Relaxed structures: In0.5Ga0.5P/In0.3125Al0.25Ga0.4375P on GaAs(001)

Each layer is strained to the substrate's lattice, and an alloy is one quasirandom cell.

A superlattice of the two layers (Al5Ga22In21P48), relaxed in r2SCAN:
96
Lattice="7.9917 0 0 0 7.9917 0 0 0 33.5343" pbc="T T T"
Ga 4.035 4.036 0.663
Ga 7.949 4.049 0.677
Ga 4.045 7.951 0.702
In 7.955 7.959 0.781
P 2.002 4.037 1.913
P 5.985 4.089 2.044
P 2.133 7.975 2.064
P 5.865 7.899 2.192
In 5.954 2.043 3.545
In 2.05 2.057 3.491
Ga 5.947 5.948 3.513
In 2.039 5.955 3.545
P 7.873 5.99 4.866
P 0.02 1.994 4.977
P 4.112 5.884 4.998
P 3.987 2.114 5.11
In 7.958 4.029 6.447
Ga 4.036 4.035 6.456
In 4.03 7.961 6.457
In 7.949 7.952 6.452
P 2.109 4.105 7.803
P 5.886 3.998 7.917
P 1.994 7.88 7.932
P 5.989 0.007 8.045
In 2.038 2.039 9.27
Ga 5.95 2.045 9.289
Ga 2.041 5.947 9.261
Ga 5.958 5.956 9.274
P 0.005 5.866 10.507
P 7.884 2.131 10.614
P 3.998 5.981 10.642
P 4.101 2.003 10.75
In 7.965 7.961 11.912
Ga 4.023 4.026 12.02
Ga 7.955 4.036 11.994
Ga 4.034 7.955 11.998
P 2.075 0.013 13.289
P 1.987 3.986 13.269
P 5.995 4.108 13.376
P 5.93 7.879 13.395
In 1.992 1.993 14.836
In 5.994 1.991 14.786
In 1.991 5.999 14.788
Ga 5.991 6.002 14.808
P 7.892 5.997 16.233
P 4.089 6.066 16.193
P 4.02 1.904 16.325
P 7.96 1.985 16.365
Al 7.948 4.029 17.589
Ga 4.039 7.939 17.629
Ga 7.953 7.945 17.625
In 4.039 4.03 17.671
P 1.868 4.015 18.931
P 1.998 7.954 18.879
P 6 7.885 19.018
P 6.128 4.098 19.075
In 1.95 1.984 20.404
In 6.031 1.988 20.455
In 1.96 5.993 20.462
Ga 6.04 5.994 20.473
P 4.093 5.894 21.825
P 3.977 2.101 21.893
P 0.009 1.988 22.018
P 7.902 6.005 21.95
Al 4.009 4.012 23.262
Al 7.978 4.008 23.28
In 4.004 7.977 23.26
Ga 7.978 7.979 23.275
P 1.998 4.011 24.591
P 5.994 3.995 24.609
P 6.098 0.002 24.664
P 1.888 7.984 24.65
Al 1.961 1.999 25.933
Ga 6.031 1.996 25.938
Ga 1.959 5.998 25.931
Ga 6.031 5.997 25.934
P 4.006 1.895 27.175
P 3.994 6.09 27.161
P 7.979 2.018 27.311
P 0.001 5.974 27.294
In 4.01 4.003 28.566
Al 7.975 4.008 28.64
Ga 4.01 7.976 28.577
Ga 7.982 7.978 28.598
P 2.005 0.011 29.873
P 5.991 7.901 29.941
P 1.921 3.98 29.95
P 6.064 4.09 30.018
In 5.994 1.984 31.407
In 2.003 6.008 31.412
Ga 5.994 6.005 31.394
In 2.005 1.981 31.463
P 7.889 5.942 32.802
P 4.101 6.007 32.837
P 7.968 2.072 32.943
P 4.028 1.985 32.977
